Relaxed structures: Cmcm ZrSi2(021) on Fm-3m Cu(110)

3 cells of ZrSi2(021) on 10 of Cu(110), with [1-12] along [3-32]; the film is strained by +0.0% and −1.3% in the plane and +0.4% along its normal. The learned potential PET-MAD placed the film on the substrate, for up to three pairs of terminations. DFT then relaxed up to 6 Å on each side of the interface, with the rest of the substrate held and the rest of the film rigid, and the same atoms of each slab alone.

The interface (100 Cu, 48 Si and 24 Zr atoms), relaxed in r2SCAN+rVV10:
172
Lattice="-7.5718 3.5694 0 -2.5239 -10.7081 0 0 0 38.4" pbc="T T F"
Cu -3.782 -8.925 6.937
Cu -8.83 -5.356 6.937
Cu -6.306 -5.356 6.937
Cu -3.782 -5.356 6.937
Cu -8.83 -1.787 6.937
Cu -6.306 -1.787 6.937
Cu -3.782 -1.787 6.937
Cu -1.258 -1.787 6.937
Cu -6.306 1.783 6.937
Cu -3.782 1.783 6.937
Cu -7.568 -7.141 8.072
Cu -5.044 -7.141 8.072
Cu -2.52 -7.141 8.072
Cu -7.568 -3.571 8.072
Cu -5.044 -3.571 8.072
Cu -2.52 -3.571 8.072
Cu -7.568 -0.002 8.072
Cu -5.044 -0.002 8.072
Cu -2.52 -0.002 8.072
Cu -7.568 3.568 8.072
Cu -6.305 -8.923 9.369
Cu -3.781 -8.923 9.369
Cu -8.829 -5.354 9.369
Cu -6.305 -5.354 9.369
Cu -3.781 -5.354 9.369
Cu -8.829 -1.784 9.369
Cu -6.305 -1.785 9.369
Cu -3.781 -1.784 9.369
Cu -1.257 -1.784 9.369
Cu -6.305 1.785 9.369
Cu -7.57 -7.139 10.604
Cu -5.046 -7.139 10.604
Cu -2.523 -7.139 10.604
Cu -7.57 -3.57 10.604
Cu -5.046 -3.57 10.604
Cu -2.523 -3.57 10.604
Cu -7.57 0 10.604
Cu -5.046 0 10.604
Cu -2.523 0 10.604
Cu -7.57 3.569 10.604
Cu -3.786 -8.924 11.843
Cu -8.834 -5.354 11.843
Cu -6.31 -5.354 11.843
Cu -3.786 -5.354 11.843
Cu -1.262 -5.354 11.843
Cu -6.31 -1.785 11.843
Cu -3.786 -1.785 11.843
Cu -1.262 -1.785 11.843
Cu -6.31 1.785 11.843
Cu -3.786 1.785 11.843
Cu -2.524 -10.703 13.119
Cu -7.585 -7.154 13.097
Cu -5.046 -7.169 13.103
Cu -2.523 -7.162 13.128
Cu -7.582 -3.575 13.086
Cu -5.043 -3.565 13.064
Cu -2.529 -3.559 13.108
Cu -7.584 0.015 13.102
Cu -5.049 0.021 13.093
Cu -2.517 0.015 13.115
Cu -6.322 -5.387 14.293
Cu -3.787 -5.385 14.331
Cu -6.318 -1.766 14.297
Cu -3.777 -1.756 14.347
Cu -3.782 -8.931 14.423
Cu -8.849 -5.377 14.397
Cu -1.284 -5.344 14.36
Cu -1.258 -1.749 14.382
Cu -6.326 1.784 14.381
Cu -3.791 1.773 14.381
Cu -7.629 -3.569 15.541
Cu -5.064 -3.579 15.485
Cu -7.593 -7.187 15.606
Cu -5.063 -7.181 15.633
Cu -2.509 -3.524 15.602
Cu -7.592 0.018 15.614
Cu -5.043 -0.014 15.602
Cu -2.537 -10.689 15.686
Cu -2.547 -7.165 15.693
Cu -2.498 0.032 15.667
Cu -6.394 -5.335 16.711
Cu -6.387 -1.839 16.729
Cu -3.741 -5.282 16.768
Cu -1.321 -5.355 16.868
Cu -3.773 -1.813 16.852
Cu -6.309 1.706 16.941
Cu -8.864 -5.343 16.977
Cu -1.284 -1.773 16.961
Cu -3.744 1.704 16.983
Cu -3.777 -8.753 17.229
Cu -5.058 -3.648 17.907
Cu -7.533 -7.254 18.048
Cu -7.598 -3.56 18.032
Cu -10.054 -7.134 18.125
Cu -5.018 -6.768 18.057
Cu -5.198 -0.316 18.074
Cu -7.708 -0.046 18.104
Cu -2.612 -3.534 18.203
Cu -2.502 -0.01 18.177
Cu -2.553 -6.843 18.427
Si -6.676 -5.55 19.216
Si -6.04 -2.156 19.267
Si -4.928 1.471 19.282
Si -2.601 -8.823 19.64
Si -0.951 -1.571 19.591
Si -1.609 -5.035 19.711
Zr -5.215 -8.044 20.352
Zr -4.358 -4.513 20.409
Zr -3.603 -0.974 20.409
Zr -8.694 -7.271 20.692
Zr -7.894 -3.69 20.733
Zr -6.968 -0.091 20.719
Si -2.949 -6.698 21.268
Si -2.1 -3.128 21.285
Si -1.295 0.416 21.275
Si -6.323 -5.924 21.592
Si -5.497 -2.398 21.608
Si -4.592 1.211 21.633
Si -8.411 -5.478 22.65
Si -7.569 -1.879 22.657
Si -6.711 1.692 22.657
Si -4.178 -8.3 22.952
Si -3.327 -4.725 22.97
Si -2.5 -1.161 22.971
Zr -6.817 -7.694 23.667
Zr -5.98 -4.137 23.668
Zr -5.136 -0.563 23.663
Zr -2.744 -10.49 23.939
Zr -1.893 -6.925 23.941
Zr -1.049 -3.343 23.949
Si -4.54 -6.335 24.631
Si -3.699 -2.765 24.631
Si -2.858 0.804 24.631
Si -7.865 -5.584 24.972
Si -7.024 -2.014 24.972
Si -6.182 1.555 24.972
Si -2.425 -8.687 25.933
Si -1.583 -5.118 25.933
Si -0.742 -1.548 25.933
Si -5.748 -7.939 26.274
Si -4.907 -4.369 26.274
Si -4.066 -0.8 26.274
Zr -8.392 -7.349 26.944
Zr -7.55 -3.78 26.944
Zr -6.709 -0.211 26.944
Zr -3.471 -6.572 27.213
Zr -2.629 -3.002 27.213
Zr -1.788 0.567 27.213
Si -6.1 -5.983 27.879
Si -5.259 -2.414 27.879
Si -4.418 1.155 27.879
Si -9.392 -5.245 28.306
Si -8.551 -1.676 28.306
Si -7.709 1.894 28.306
Si -3.974 -8.342 29.229
Si -3.133 -4.772 29.229
Si -2.292 -1.203 29.229
Si -7.385 -7.576 29.61
Si -6.543 -4.007 29.61
Si -5.702 -0.437 29.61
Zr -10.048 -6.983 30.321
Zr -9.206 -3.413 30.321
Zr -8.365 0.156 30.321
Zr -5.072 -6.214 30.482
Zr -4.231 -2.645 30.482
Zr -3.39 0.925 30.482
Si -7.635 -5.635 31.086
Si -6.794 -2.066 31.086
Si -5.953 1.503 31.086
Si -3.782 -8.383 31.557
Si -2.941 -4.814 31.557
Si -2.099 -1.244 31.557

The strained slab of Cmcm ZrSi2(021) alone (48 Si and 24 Zr atoms), relaxed in r2SCAN+rVV10:
72
Lattice="-7.5718 3.5694 0 -2.5239 -10.7081 0 0 0 25.6" pbc="T T F"
Si -6.525 -5.893 6.687
Si -5.684 -2.323 6.687
Si -4.842 1.246 6.687
Si -2.656 -8.641 7.104
Si -1.814 -5.072 7.104
Si -0.973 -1.502 7.104
Zr -5.229 -8.058 7.784
Zr -4.387 -4.489 7.784
Zr -3.546 -0.919 7.784
Zr -8.649 -7.315 7.947
Zr -7.807 -3.746 7.948
Zr -6.966 -0.176 7.947
Si -2.908 -6.717 8.607
Si -2.067 -3.148 8.607
Si -1.225 0.421 8.607
Si -6.361 -5.934 9.006
Si -5.52 -2.365 9.006
Si -4.678 1.204 9.006
Si -8.481 -5.468 9.94
Si -7.64 -1.899 9.94
Si -6.798 1.671 9.94
Si -4.176 -8.293 10.357
Si -3.334 -4.723 10.358
Si -2.493 -1.154 10.358
Zr -6.819 -7.705 11.017
Zr -5.977 -4.136 11.017
Zr -5.136 -0.566 11.017
Zr -2.732 -10.506 11.313
Zr -1.891 -6.937 11.313
Zr -1.05 -3.367 11.313
Si -4.537 -6.344 11.982
Si -3.696 -2.775 11.982
Si -2.854 0.795 11.982
Si -7.862 -5.593 12.322
Si -7.02 -2.024 12.322
Si -6.179 1.545 12.322
Si -2.421 -8.697 13.283
Si -1.58 -5.127 13.283
Si -0.739 -1.558 13.283
Si -5.745 -7.948 13.624
Si -4.904 -4.379 13.624
Si -4.062 -0.81 13.624
Zr -8.388 -7.359 14.295
Zr -7.547 -3.789 14.295
Zr -6.706 -0.22 14.295
Zr -3.467 -6.581 14.563
Zr -2.626 -3.012 14.563
Zr -1.784 0.558 14.563
Si -6.097 -5.993 15.229
Si -5.255 -2.424 15.229
Si -4.414 1.146 15.229
Si -9.388 -5.255 15.657
Si -8.547 -1.685 15.657
Si -7.706 1.884 15.657
Si -3.971 -8.351 16.579
Si -3.129 -4.782 16.579
Si -2.288 -1.213 16.579
Si -7.381 -7.585 16.96
Si -6.54 -4.016 16.96
Si -5.699 -0.447 16.96
Zr -10.044 -6.992 17.671
Zr -9.203 -3.423 17.671
Zr -8.362 0.146 17.671
Zr -5.069 -6.224 17.833
Zr -4.228 -2.654 17.833
Zr -3.386 0.915 17.833
Si -7.632 -5.645 18.436
Si -6.79 -2.076 18.436
Si -5.949 1.494 18.436
Si -3.779 -8.393 18.907
Si -2.937 -4.823 18.907
Si -2.096 -1.254 18.907
